Relaxed structures from a DFT study of these cases:
- tetrakis(ethylmethylamido)hafnium adsorbed on W(110), with half a layer of O in threefold hollows (2×1)
- the reaction Hf(NEtMe)4 → Hf(NEtMe)3* + NEtMe* (Hf(NEtMe)4 = tetrakis(ethylmethylamido)hafnium) on W(110), with half a layer of O in threefold hollows (2×1)
- the reaction Hf(NEtMe)4 → C12H31HfN4* + H* (by C-H scission, on the surface's metal atoms; Hf(NEtMe)4 = tetrakis(ethylmethylamido)hafnium) on W(110), with half a layer of O in threefold hollows (2×1)

They can include metastable forms and reference structures, such as a clean host or a free molecule. Learned potentials proposed many of the starting structures, and made any amorphous part.

A slab (C12H32HfN4O8W64), relaxed in r2SCAN+rVV10 with the first 32 atoms held:
121
Lattice="10.9511 0 0 -3.6504 10.3248 0 0 0 30" pbc="T T F"
W 0.913 1.291 6
W 3.65 1.291 6
W 6.388 1.291 6
W 9.126 1.291 6
W 0 3.872 6
W 2.738 3.872 6
W 5.476 3.872 6
W 8.213 3.872 6
W -0.913 6.453 6
W 1.825 6.453 6
W 4.563 6.453 6
W 7.301 6.453 6
W -1.825 9.034 6
W 0.913 9.034 6
W 3.65 9.034 6
W 6.388 9.034 6
W 0 0 8.235
W 2.738 0 8.235
W 5.476 0 8.235
W 8.213 0 8.235
W -0.913 2.581 8.235
W 1.825 2.581 8.235
W 4.563 2.581 8.235
W 7.301 2.581 8.235
W -1.825 5.162 8.235
W 0.913 5.162 8.235
W 3.65 5.162 8.235
W 6.388 5.162 8.235
W -2.738 7.744 8.235
W 0 7.744 8.235
W 2.738 7.744 8.235
W 5.476 7.744 8.235
W 3.631 1.295 10.445
W 6.373 9.055 10.445
W 0.901 1.299 10.488
W 6.375 1.304 10.502
W 9.101 1.307 10.453
W -0.014 3.883 10.49
W 2.732 3.888 10.473
W 5.452 3.898 10.526
W 8.179 3.889 10.465
W -0.916 6.461 10.486
W 1.837 6.452 10.475
W 4.571 6.456 10.532
W 7.277 6.464 10.467
W -1.833 9.044 10.486
W 0.903 9.044 10.453
W 3.643 9.044 10.498
W 4.443 2.64 12.637
W 9.909 2.645 12.643
W 9.028 5.241 12.642
W 8.124 7.858 12.634
W 5.378 0.075 12.658
W 10.85 0.082 12.656
W 1.815 2.534 12.678
W 7.275 2.566 12.721
W 0.915 5.107 12.681
W 0.018 7.713 12.68
W 5.499 7.729 12.7
W 2.643 7.806 12.655
W -0.89 10.299 12.697
W 4.574 10.306 12.704
W 6.476 5.188 12.826
W 3.498 5.145 12.886
O 0.392 3.457 13.836
O -0.436 6.05 13.845
O -1.359 8.657 13.843
O 4.119 8.674 13.848
O 1.338 0.888 13.852
O 6.821 0.9 13.862
O 5.828 3.474 13.977
O 5.099 6.169 14.025
H 1.779 7.29 14.803
H 3.557 2.55 15.125
N 7.487 5.266 15.147
H -1.965 6.763 15.086
N 3.219 4.672 15.152
H 8.025 3.212 15.269
H 9.406 4.327 15.348
H 7.349 7.356 15.314
H 1.865 3.02 15.363
C 2.9 3.293 15.587
C 8.358 4.182 15.643
C 8.049 6.565 15.604
H 5.354 1.802 15.668
H 1.228 5.113 15.699
Hf 5.378 4.911 15.836
C 2.252 6.988 15.754
H 3.246 7.417 15.793
C 2.235 5.491 15.928
H 5.536 8.022 15.904
H 1.636 7.452 16.529
H 6.776 1.524 16.63
C 5.74 1.897 16.682
H 3.027 3.206 16.675
H 8.333 4.128 16.735
H 2.403 5.264 16.992
C 5.32 7.832 16.955
N 5.758 3.305 17.067
C 8.373 6.683 17.091
N 5.098 6.413 17.197
H 4.439 8.435 17.197
H 1.287 10.294 17.204
H -2.306 7.72 17.297
H -1.723 6.061 17.362
C 4.938 0.985 17.606
H 6.156 8.218 17.557
H 3.901 1.318 17.688
H 7.527 6.417 17.726
C 6.442 3.462 18.343
H 7.357 2.852 18.366
H 6.737 4.498 18.516
H 2.682 6.87 18.516
H 5.363 0.942 18.611
C 4.741 6.159 18.595
H 4.502 5.098 18.699
C 3.569 6.973 19.141
H 5.825 3.154 19.198
H 5.614 6.349 19.243
H 3.805 8.034 19.223
H 3.322 6.615 20.142

A slab (C12H32HfN4O8W64), relaxed in r2SCAN+rVV10 with the first 32 atoms held:
121
Lattice="10.9511 0 0 -3.6504 10.3248 0 0 0 30" pbc="T T F"
W 0.913 1.291 6
W 3.65 1.291 6
W 6.388 1.291 6
W 9.126 1.291 6
W 0 3.872 6
W 2.738 3.872 6
W 5.476 3.872 6
W 8.213 3.872 6
W -0.913 6.453 6
W 1.825 6.453 6
W 4.563 6.453 6
W 7.301 6.453 6
W -1.825 9.034 6
W 0.913 9.034 6
W 3.65 9.034 6
W 6.388 9.034 6
W 0 0 8.235
W 2.738 0 8.235
W 5.476 0 8.235
W 8.213 0 8.235
W -0.913 2.581 8.235
W 1.825 2.581 8.235
W 4.563 2.581 8.235
W 7.301 2.581 8.235
W -1.825 5.162 8.235
W 0.913 5.162 8.235
W 3.65 5.162 8.235
W 6.388 5.162 8.235
W -2.738 7.744 8.235
W 0 7.744 8.235
W 2.738 7.744 8.235
W 5.476 7.744 8.235
W 9.106 1.308 10.438
W 6.375 9.048 10.44
W 0.904 1.299 10.486
W 3.63 1.299 10.454
W 6.374 1.306 10.495
W -0.011 3.884 10.487
W 2.732 3.883 10.477
W 5.449 3.894 10.533
W 8.179 3.892 10.464
W -0.916 6.464 10.492
W 1.831 6.454 10.476
W 4.567 6.45 10.535
W 7.277 6.456 10.471
W -1.831 9.045 10.487
W 0.901 9.045 10.457
W 3.646 9.044 10.487
W 10.865 0.092 12.634
W 9.917 2.649 12.625
W 8.129 7.849 12.632
W 5.379 0.078 12.653
W 1.827 2.539 12.705
W 7.29 2.563 12.703
W 4.436 2.662 12.678
W 0.901 5.113 12.679
W 9.049 5.25 12.652
W 0.017 7.713 12.7
W 5.493 7.713 12.683
W 2.633 7.823 12.659
W -0.889 10.295 12.713
W 4.595 10.304 12.675
W 3.497 5.178 12.862
W 6.503 5.177 12.867
O 6.854 0.889 13.824
O 0.379 3.443 13.821
O 4.155 8.695 13.83
O 1.334 0.886 13.862
O -0.457 6.053 13.873
O -1.366 8.641 13.86
O 5.852 3.416 13.982
O 5.074 6.12 13.992
H 2.111 7.195 14.664
H 7.1 8.115 14.736
N 7.239 5.185 15.22
N 3.01 5.325 15.195
H 7.829 3.126 15.271
H 2.154 3.437 15.535
H 9.159 4.268 15.482
C 2.74 6.747 15.495
H 3.67 7.311 15.478
H 0.98 4.75 15.568
H -2.115 6.53 15.583
H 6.394 1.697 15.743
C 8.098 4.089 15.707
Hf 5.08 4.613 15.736
H 4.919 0.76 15.808
C 1.998 4.469 15.837
C 7.053 7.692 15.755
C 7.793 6.386 15.898
H 5.994 7.625 15.997
C 5.507 1.524 16.34
H 7.516 8.445 16.397
H 2.238 1.644 16.54
N 4.768 2.749 16.574
H 0.897 6.758 16.654
C 1.934 7.081 16.743
H 8.016 3.998 16.799
H 2.08 4.528 16.925
H 1.938 8.167 16.861
H 7.832 6.149 16.971
H 5.824 1.08 17.299
H 3.242 0.478 17.39
H 4.462 7.337 17.376
C 2.795 1.471 17.463
N 5.273 5.428 17.633
H 2.36 6.64 17.642
C 3.856 2.545 17.7
H 3.383 3.493 17.957
C 5.011 6.773 18.131
H 2.087 1.453 18.295
H 6.338 3.715 18.256
H 5.962 7.312 18.282
H 4.445 2.251 18.586
C 6.035 4.69 18.636
H 6.942 5.243 18.929
H 3.37 6.153 19.423
C 4.23 6.826 19.447
H 5.456 4.517 19.55
H 3.867 7.841 19.62
H 4.848 6.546 20.3

A slab (C12H32HfN4O8W64), relaxed in r2SCAN+rVV10 with the first 32 atoms held:
121
Lattice="10.9511 0 0 -3.6504 10.3248 0 0 0 30" pbc="T T F"
W 0.913 1.291 6
W 3.65 1.291 6
W 6.388 1.291 6
W 9.126 1.291 6
W 0 3.872 6
W 2.738 3.872 6
W 5.476 3.872 6
W 8.213 3.872 6
W -0.913 6.453 6
W 1.825 6.453 6
W 4.563 6.453 6
W 7.301 6.453 6
W -1.825 9.034 6
W 0.913 9.034 6
W 3.65 9.034 6
W 6.388 9.034 6
W 0 0 8.235
W 2.738 0 8.235
W 5.476 0 8.235
W 8.213 0 8.235
W -0.913 2.581 8.235
W 1.825 2.581 8.235
W 4.563 2.581 8.235
W 7.301 2.581 8.235
W -1.825 5.162 8.235
W 0.913 5.162 8.235
W 3.65 5.162 8.235
W 6.388 5.162 8.235
W -2.738 7.744 8.235
W 0 7.744 8.235
W 2.738 7.744 8.235
W 5.476 7.744 8.235
W 9.096 1.311 10.448
W 1.808 6.465 10.45
W 7.282 6.464 10.435
W 6.368 9.043 10.428
W 0.905 1.301 10.483
W 3.663 1.291 10.506
W 6.362 1.309 10.548
W -0.002 3.885 10.482
W 2.741 3.871 10.473
W 5.482 3.863 10.532
W 8.196 3.888 10.454
W -0.921 6.466 10.483
W 4.551 6.458 10.483
W -1.835 9.042 10.483
W 0.895 9.054 10.488
W 3.623 9.056 10.497
W 10.825 0.064 12.613
W 9.972 2.673 12.624
W 3.553 5.257 12.64
W 9.036 5.27 12.627
W 2.636 7.813 12.648
W 8.11 7.814 12.632
W 1.812 2.541 12.688
W 0.936 5.142 12.691
W 6.405 5.137 12.688
W 0.006 7.715 12.703
W 5.499 7.724 12.665
W -0.951 10.277 12.705
W 4.574 10.303 12.663
W 7.428 2.63 12.805
W 5.296 0.01 12.926
W 4.404 2.619 12.853
O 1.274 0.863 13.836
O 0.432 3.505 13.847
O -0.476 6.052 13.843
O 5.041 6.114 13.82
O 4.12 8.64 13.811
O 6.934 0.914 13.913
O -1.448 8.601 13.85
O 5.991 3.516 13.979
H 10.1 2.101 15.238
H 3.061 4.815 15.203
H 8.933 0.8 15.337
N 8.065 2.709 15.26
N 3.93 2.871 15.274
H 7.665 4.788 15.319
N 1.619 10.103 15.349
H 9.39 4.37 15.368
H 4.815 4.807 15.441
H -0.462 9.864 15.354
H 2.642 1.243 15.517
Hf 5.917 1.91 15.509
H 1.836 2.783 15.452
H 0.667 7.535 15.452
C 9.147 1.808 15.704
C 8.39 4.065 15.706
C 3.903 4.279 15.688
H 2.83 8.379 15.779
H 3.706 9.886 15.779
C 2.712 2.264 15.857
C 2.749 9.436 16.039
C 0.377 9.623 15.998
C 0.318 8.132 16.298
H -0.718 7.845 16.486
H 8.387 4.155 16.797
H 3.742 4.364 16.766
H 0.218 10.173 16.935
H 6.189 3.903 17.079
H 2.622 9.509 17.122
C 9.379 1.753 17.21
H 0.917 7.856 17.167
H 10.054 0.926 17.441
C 2.586 2.287 17.38
N 5.907 1.858 17.572
H 9.839 2.668 17.585
H 1.78 1.606 17.664
H 8.44 1.589 17.736
H 2.324 3.272 17.771
H 3.502 1.954 17.862
C 6.112 3.244 17.958
H 5.131 0.117 18.425
H 7.037 3.406 18.529
H 5.269 3.626 18.554
C 5.636 1.034 18.737
H 7.537 0.017 19.019
H 4.919 1.562 19.387
C 6.854 0.658 19.578
H 7.408 1.539 19.906
H 6.534 0.116 20.471

A slab (C12H32HfN4O8W64), relaxed in r2SCAN+rVV10 with the first 32 atoms held:
121
Lattice="10.9511 0 0 -3.6504 10.3248 0 0 0 30" pbc="T T F"
W 0.913 1.291 6
W 3.65 1.291 6
W 6.388 1.291 6
W 9.126 1.291 6
W 0 3.872 6
W 2.738 3.872 6
W 5.476 3.872 6
W 8.213 3.872 6
W -0.913 6.453 6
W 1.825 6.453 6
W 4.563 6.453 6
W 7.301 6.453 6
W -1.825 9.034 6
W 0.913 9.034 6
W 3.65 9.034 6
W 6.388 9.034 6
W 0 0 8.235
W 2.738 0 8.235
W 5.476 0 8.235
W 8.213 0 8.235
W -0.913 2.581 8.235
W 1.825 2.581 8.235
W 4.563 2.581 8.235
W 7.301 2.581 8.235
W -1.825 5.162 8.235
W 0.913 5.162 8.235
W 3.65 5.162 8.235
W 6.388 5.162 8.235
W -2.738 7.744 8.235
W 0 7.744 8.235
W 2.738 7.744 8.235
W 5.476 7.744 8.235
W 0.897 9.042 10.45
W 6.375 9.058 10.448
W 0.897 1.3 10.492
W 3.628 1.294 10.451
W 6.373 1.302 10.499
W 9.102 1.307 10.459
W -0.008 3.88 10.498
W 2.731 3.888 10.484
W 5.453 3.896 10.513
W 8.188 3.884 10.459
W 1.836 6.447 10.478
W -0.919 6.462 10.485
W 4.562 6.461 10.522
W 7.282 6.47 10.453
W -1.835 9.044 10.494
W 3.642 9.045 10.492
W 4.43 2.635 12.642
W 9.008 5.263 12.632
W 2.645 7.813 12.631
W 5.373 0.068 12.66
W 10.844 0.09 12.658
W 1.806 2.539 12.696
W 7.289 2.567 12.722
W 9.916 2.656 12.665
W 0.921 5.115 12.701
W 6.406 5.158 12.719
W 0.023 7.714 12.696
W 5.508 7.749 12.686
W 8.133 7.835 12.653
W -0.899 10.29 12.704
W 4.566 10.313 12.706
W 3.515 5.149 12.949
O 5.846 3.496 13.848
O -0.453 6.059 13.837
O 4.09 8.655 13.826
O 1.337 0.89 13.859
O 6.789 0.901 13.866
O 0.39 3.466 13.86
O -1.39 8.64 13.86
O 5.144 6.196 13.976
H 3.575 2.098 14.927
H 8.025 3.137 15.189
N 3.348 4.972 15.244
H 2.963 7.077 15.244
H 1.521 6.085 15.476
H 1.717 3.653 15.591
H -1.702 5.123 15.588
C 2.589 6.16 15.709
H 8.351 6.62 15.795
C 3.525 2.542 15.931
C 2.732 3.826 15.964
H 6.542 2.875 16.079
C 7.481 3.429 16.12
N 7.219 4.854 16.082
H -2.946 8.75 16.115
H 5.11 9.71 16.056
C 8.463 5.605 16.18
Hf 5.348 5.747 16.165
H 3.699 8.686 16.196
H 4.55 2.676 16.274
H 3.044 1.793 16.564
C 4.671 8.889 16.638
N 5.514 7.711 16.662
H 2.671 6.266 16.801
H 2.632 4.13 17.014
C 7.637 8.963 17.121
H 7.184 9.956 17.102
H 8.839 5.673 17.212
H 8.375 1.849 17.268
C 8.32 2.939 17.297
H 9.341 3.322 17.252
C 6.636 7.907 17.581
H 7.151 6.953 17.735
H 4.512 9.258 17.664
H -2.458 9 17.799
H 5.593 3.276 17.971
N 4.77 5.185 18.071
H 7.884 3.239 18.252
H 3.784 6.994 18.494
H 6.241 8.184 18.573
C 5.034 3.892 18.68
H 4.088 3.354 18.873
C 3.982 6.025 18.955
H 3.011 5.562 19.202
H 6.733 4.565 19.844
H 4.49 6.222 19.907
C 5.836 3.955 19.98
H 6.143 2.952 20.282
H 5.258 4.381 20.8

A slab (C12H32HfN4O8W64), relaxed in r2SCAN+rVV10 with the first 32 atoms held:
121
Lattice="10.9511 0 0 -3.6504 10.3248 0 0 0 30" pbc="T T F"
W 0.913 1.291 6
W 3.65 1.291 6
W 6.388 1.291 6
W 9.126 1.291 6
W 0 3.872 6
W 2.738 3.872 6
W 5.476 3.872 6
W 8.213 3.872 6
W -0.913 6.453 6
W 1.825 6.453 6
W 4.563 6.453 6
W 7.301 6.453 6
W -1.825 9.034 6
W 0.913 9.034 6
W 3.65 9.034 6
W 6.388 9.034 6
W 0 0 8.235
W 2.738 0 8.235
W 5.476 0 8.235
W 8.213 0 8.235
W -0.913 2.581 8.235
W 1.825 2.581 8.235
W 4.563 2.581 8.235
W 7.301 2.581 8.235
W -1.825 5.162 8.235
W 0.913 5.162 8.235
W 3.65 5.162 8.235
W 6.388 5.162 8.235
W -2.738 7.744 8.235
W 0 7.744 8.235
W 2.738 7.744 8.235
W 5.476 7.744 8.235
W 9.101 1.307 10.44
W 8.199 3.892 10.439
W 7.282 6.465 10.436
W 6.367 9.045 10.431
W 0.907 1.299 10.483
W 3.663 1.291 10.516
W 6.363 1.311 10.545
W -0.006 3.882 10.485
W 2.74 3.871 10.48
W 5.47 3.874 10.524
W -0.921 6.466 10.487
W 1.806 6.464 10.452
W 4.549 6.46 10.483
W -1.833 9.042 10.486
W 0.901 9.061 10.496
W 3.623 9.057 10.497
W 10.814 0.07 12.616
W 9.932 2.666 12.634
W 3.549 5.257 12.649
W 9.027 5.251 12.636
W 2.635 7.817 12.645
W 8.11 7.814 12.631
W 1.798 2.54 12.691
W 7.345 2.586 12.691
W 0.924 5.136 12.692
W 6.4 5.13 12.683
W 0.006 7.712 12.708
W 5.499 7.728 12.663
W -0.937 10.28 12.713
W 4.566 10.31 12.675
W 4.404 2.628 12.873
W 5.318 0.031 12.987
O 1.284 0.857 13.828
O 0.405 3.498 13.838
O -0.494 6.045 13.843
O 5.048 6.12 13.815
O -1.453 8.599 13.847
O 4.119 8.633 13.808
O 6.993 0.99 13.968
O 6.041 3.501 13.976
H 10.098 1.368 15.226
H 3.122 4.887 15.153
N 3.932 2.916 15.263
H -0.456 9.941 15.293
N 1.634 10.11 15.316
H 1.837 2.869 15.402
H 2.607 1.314 15.524
H 4.87 4.825 15.451
H 7.521 4.854 15.507
H 0.547 7.564 15.487
Hf 5.902 1.959 15.612
C 3.933 4.326 15.667
H 9.22 4.404 15.658
H 3.702 9.735 15.676
C 2.69 2.342 15.84
H 2.709 8.305 15.773
N 7.824 2.818 15.917
C 2.73 9.375 15.994
C 0.362 9.687 15.959
C 8.212 4.201 16.05
C 10.086 1.769 16.245
H -0.32 2.713 16.238
C 0.234 8.212 16.309
H -0.814 7.986 16.512
H 8.189 0.943 16.748
C 8.654 1.935 16.719
H 3.733 4.422 16.737
H -0.329 1.063 16.884
H 0.209 10.277 16.869
H 8.212 4.531 17.104
H 2.647 9.496 17.076
H 0.822 7.939 17.188
C 2.529 2.405 17.359
H 5.909 3.904 17.387
H 1.708 1.744 17.638
N 5.679 1.811 17.669
H 2.27 3.402 17.72
H 8.656 2.278 17.769
H 3.43 2.067 17.865
C 5.843 3.16 18.19
H 1.424 10.266 18.385
C 5.492 0.876 18.762
H 6.756 3.286 18.786
H 4.987 3.453 18.817
H 7.508 0.083 18.923
H 4.735 1.277 19.459
C 6.758 0.559 19.557
H 7.204 1.459 19.983
H 2.876 10.207 20.383

A slab (C12H32HfN4O8W64), relaxed in r2SCAN+rVV10 with the first 32 atoms held:
121
Lattice="10.9511 0 0 -3.6504 10.3248 0 0 0 30" pbc="T T F"
W 0.913 1.291 6
W 3.65 1.291 6
W 6.388 1.291 6
W 9.126 1.291 6
W 0 3.872 6
W 2.738 3.872 6
W 5.476 3.872 6
W 8.213 3.872 6
W -0.913 6.453 6
W 1.825 6.453 6
W 4.563 6.453 6
W 7.301 6.453 6
W -1.825 9.034 6
W 0.913 9.034 6
W 3.65 9.034 6
W 6.388 9.034 6
W 0 0 8.235
W 2.738 0 8.235
W 5.476 0 8.235
W 8.213 0 8.235
W -0.913 2.581 8.235
W 1.825 2.581 8.235
W 4.563 2.581 8.235
W 7.301 2.581 8.235
W -1.825 5.162 8.235
W 0.913 5.162 8.235
W 3.65 5.162 8.235
W 6.388 5.162 8.235
W -2.738 7.744 8.235
W 0 7.744 8.235
W 2.738 7.744 8.235
W 5.476 7.744 8.235
W 9.113 1.307 10.448
W 7.279 6.458 10.449
W 6.371 9.045 10.45
W 0.913 1.288 10.498
W 3.645 1.286 10.487
W 6.385 1.303 10.514
W -0.006 3.881 10.494
W 2.726 3.881 10.455
W 5.469 3.884 10.491
W 8.197 3.887 10.459
W -0.921 6.456 10.492
W 1.811 6.467 10.46
W 4.553 6.465 10.497
W -1.845 9.034 10.49
W 0.889 9.052 10.48
W 3.627 9.055 10.508
W 4.48 2.69 12.645
W 8.102 7.83 12.635
W 10.855 0.091 12.666
W 7.31 2.541 12.709
W 1.83 2.559 12.693
W 9.937 2.666 12.65
W 0.94 5.133 12.708
W 6.408 5.141 12.705
W 9.031 5.241 12.664
W 3.556 5.253 12.66
W -0.003 7.694 12.698
W 5.485 7.73 12.706
W 2.63 7.836 12.669
W 4.577 10.32 12.666
W 5.365 0.046 12.797
W -0.879 10.292 12.799
O 1.324 0.928 13.873
O 0.436 3.485 13.851
O 5.962 3.512 13.864
O -0.485 6.048 13.857
O 5.006 6.075 13.854
O -1.444 8.556 13.87
O 4.12 8.675 13.948
O 6.961 0.822 14.076
N 4.098 0.168 14.565
H 3.736 2.259 14.634
H 0.783 8.458 15.091
C 4.051 1.436 15.322
H 2.612 7.16 15.449
C 0.54 9.409 15.562
H 0.145 1.589 15.655
H 5.057 1.679 15.672
H -2.957 9.516 15.729
Hf 4.066 10.027 15.803
H 9.446 2.104 15.857
H 7.345 2.715 15.885
H 6.678 8.354 15.928
N 9.72 0.039 15.961
H 2.061 1.195 16.136
H -0.401 9.282 16.102
C 10.191 1.394 16.237
H 4.584 5.752 16.226
H 3 4.977 16.318
C 7.049 9.329 16.254
H 1.331 9.637 16.289
C 3.051 1.5 16.468
C 2.92 7.113 16.503
C 3.619 5.778 16.734
H 2.993 2.53 16.828
N 3.714 8.291 16.792
C 7.053 2.497 16.915
N 6.941 1.062 17.14
H 6.089 3.003 17.079
H 1.985 7.134 17.091
H 3.352 0.873 17.306
H 7.27 9.259 17.328
H 7.789 2.975 17.575
C -0.498 1.685 17.709
H -0.21 2.732 17.833
H 3.765 5.568 17.795
H 0.314 1.071 18.103
C 4.328 8.272 18.111
H 5.069 7.471 18.211
H 9.557 1.498 18.304
H 4.848 9.218 18.302
C 6.222 0.776 18.375
H 5.259 1.31 18.361
H 2.336 10.033 18.406
H 3.582 8.147 18.912
H 7.902 0.616 19.745
C 6.961 1.162 19.654
H 7.186 2.23 19.68
H 6.348 0.931 20.528

A slab (C12H32HfN4O8W64), relaxed in r2SCAN+rVV10 with the first 32 atoms held:
121
Lattice="10.9511 0 0 -3.6504 10.3248 0 0 0 30" pbc="T T F"
W 0.913 1.291 6
W 3.65 1.291 6
W 6.388 1.291 6
W 9.126 1.291 6
W 0 3.872 6
W 2.738 3.872 6
W 5.476 3.872 6
W 8.213 3.872 6
W -0.913 6.453 6
W 1.825 6.453 6
W 4.563 6.453 6
W 7.301 6.453 6
W -1.825 9.034 6
W 0.913 9.034 6
W 3.65 9.034 6
W 6.388 9.034 6
W 0 0 8.235
W 2.738 0 8.235
W 5.476 0 8.235
W 8.213 0 8.235
W -0.913 2.581 8.235
W 1.825 2.581 8.235
W 4.563 2.581 8.235
W 7.301 2.581 8.235
W -1.825 5.162 8.235
W 0.913 5.162 8.235
W 3.65 5.162 8.235
W 6.388 5.162 8.235
W -2.738 7.744 8.235
W 0 7.744 8.235
W 2.738 7.744 8.235
W 5.476 7.744 8.235
W 8.193 3.881 10.449
W 7.288 6.477 10.446
W 6.37 9.057 10.449
W 0.904 1.298 10.496
W 3.633 1.302 10.463
W 6.371 1.301 10.502
W 9.103 1.302 10.454
W -0.013 3.881 10.493
W 2.732 3.888 10.48
W 5.454 3.891 10.499
W 1.836 6.45 10.484
W -0.916 6.459 10.491
W 4.558 6.461 10.513
W -1.83 9.049 10.493
W 0.896 9.047 10.46
W 3.639 9.042 10.498
W 4.445 2.683 12.647
W 9.904 2.66 12.646
W 8.115 7.868 12.641
W 5.373 0.085 12.674
W 10.852 0.085 12.666
W 1.827 2.543 12.708
W 7.293 2.573 12.713
W 0.892 5.117 12.687
W 6.366 5.14 12.655
W 9.003 5.244 12.661
W 0.019 7.715 12.701
W 5.474 7.729 12.689
W 2.643 7.828 12.653
W -0.899 10.288 12.719
W 4.574 10.316 12.706
W 3.503 5.183 12.933
O 0.372 3.448 13.838
H 7.852 6.193 13.766
O 1.324 0.893 13.868
O 6.814 0.903 13.87
O -0.437 6.044 13.869
O -1.364 8.64 13.876
O 4.104 8.675 13.856
O 5.959 3.486 14.031
O 5.212 6.14 14.025
N 3.222 5.038 15.21
H 2.615 3.017 15.309
H 1.69 6.492 15.272
H 3.316 7.141 15.367
H 1.321 4.174 15.62
H 5.667 1.657 15.717
H 7.649 2.27 15.728
Hf 5.448 4.712 15.741
C 2.68 6.333 15.723
H 7.465 8.259 15.731
C 2.38 3.973 15.779
H 5.021 7.88 15.828
H 9.302 2.831 15.982
H 3.223 1.187 16.052
N 7.788 4.323 16.118
H -0.334 5.755 16.163
H 8.179 6.287 16.204
C 8.266 2.952 16.306
C 8.586 5.292 16.366
H 6.612 9.624 16.426
H 0.622 10.165 16.467
C 6.876 8.577 16.596
C 5.232 1.742 16.713
C 5.601 7.747 16.739
C 3.988 0.856 16.757
H 2.556 3.863 16.85
C -0.98 5.247 16.884
N 5.046 3.162 17.026
N 5.79 6.318 16.985
H -0.598 4.248 17.076
C 2.524 6.46 17.237
H 5.975 1.322 17.413
H 8.18 2.673 17.361
H 2.189 7.477 17.458
H 7.514 8.54 17.482
H 1.78 5.772 17.637
H 4.996 8.17 17.559
H 3.542 0.802 17.752
H -0.939 5.835 17.806
H 3.472 6.297 17.751
C 6.372 6.098 18.298
C 4.524 3.34 18.367
H 7.35 6.587 18.415
H 3.549 2.854 18.503
H 6.525 5.036 18.493
H 4.388 4.397 18.601
H 5.204 2.911 19.121
H 5.721 6.498 19.091

A slab (C12H32HfN4O8W64), relaxed in r2SCAN+rVV10 with the first 32 atoms held:
121
Lattice="10.9511 0 0 -3.6504 10.3248 0 0 0 30" pbc="T T F"
W 0.913 1.291 6
W 3.65 1.291 6
W 6.388 1.291 6
W 9.126 1.291 6
W 0 3.872 6
W 2.738 3.872 6
W 5.476 3.872 6
W 8.213 3.872 6
W -0.913 6.453 6
W 1.825 6.453 6
W 4.563 6.453 6
W 7.301 6.453 6
W -1.825 9.034 6
W 0.913 9.034 6
W 3.65 9.034 6
W 6.388 9.034 6
W 0 0 8.235
W 2.738 0 8.235
W 5.476 0 8.235
W 8.213 0 8.235
W -0.913 2.581 8.235
W 1.825 2.581 8.235
W 4.563 2.581 8.235
W 7.301 2.581 8.235
W -1.825 5.162 8.235
W 0.913 5.162 8.235
W 3.65 5.162 8.235
W 6.388 5.162 8.235
W -2.738 7.744 8.235
W 0 7.744 8.235
W 2.738 7.744 8.235
W 5.476 7.744 8.235
W 3.63 1.296 10.446
W 6.374 9.052 10.449
W 0.9 1.298 10.488
W 6.376 1.304 10.499
W 9.102 1.305 10.45
W -0.011 3.88 10.486
W 2.733 3.884 10.471
W 5.45 3.898 10.525
W 8.18 3.889 10.461
W -0.913 6.463 10.484
W 1.835 6.453 10.474
W 4.569 6.453 10.534
W 7.277 6.464 10.469
W -1.833 9.044 10.491
W 0.901 9.044 10.454
W 3.644 9.044 10.498
W 4.43 2.65 12.65
W 9.913 2.643 12.636
W 9.044 5.246 12.621
W 2.639 7.824 12.649
W 8.128 7.854 12.647
W 5.379 0.077 12.656
W 10.853 0.085 12.657
W 1.82 2.534 12.692
W 7.276 2.566 12.712
W 0.91 5.109 12.675
W 0.02 7.715 12.692
W 5.502 7.732 12.704
W -0.887 10.3 12.7
W 4.576 10.311 12.704
W 6.491 5.191 12.837
W 3.501 5.167 12.875
O 0.382 3.449 13.823
O 1.34 0.89 13.861
O 6.821 0.909 13.863
O 5.823 3.463 13.943
O -0.44 6.044 13.855
O -1.357 8.666 13.854
O 4.125 8.676 13.852
O 5.091 6.15 14.006
H 1.911 6.955 14.781
H -2.218 6.794 14.964
N 3.038 5.17 15.116
N 7.317 5.239 15.188
H 4.118 1.973 15.256
H 7.853 3.189 15.335
H 2.417 3.172 15.412
H 9.239 4.297 15.365
H 7.114 7.316 15.401
C 2.631 6.548 15.531
H 3.495 7.203 15.479
C 7.872 6.551 15.595
C 8.197 4.165 15.684
H 1.148 4.343 15.711
C 2.218 4.164 15.817
Hf 5.214 4.787 15.787
H 5.413 1.044 15.972
C 4.607 1.753 16.216
H 5.289 7.777 16.284
H 3.141 0.22 16.592
N 5.181 2.98 16.745
H 8.2 4.134 16.779
H 2.464 4.149 16.885
H 0.963 6.236 16.898
C 1.943 6.711 16.878
C 8.374 6.668 17.029
H 1.793 7.781 17.046
C 3.583 1.072 17.117
H -1.652 6.109 17.172
H -2.359 7.719 17.234
C 5.205 7.456 17.325
H 2.779 1.758 17.389
N 5.108 6.006 17.432
H 6.817 1.954 17.601
H 2.543 6.317 17.696
H 7.636 6.316 17.749
H 4.305 7.935 17.738
C 6.059 2.705 17.869
H 6.069 7.868 17.859
H 4.039 0.699 18.037
H 6.587 3.607 18.184
H 5.515 2.331 18.747
H 4.523 4.552 18.807
C 4.813 5.604 18.807
H 3.934 6.169 19.158
H 6.823 5.24 19.571
C 5.937 5.827 19.816
H 6.232 6.876 19.87
H 5.603 5.528 20.812
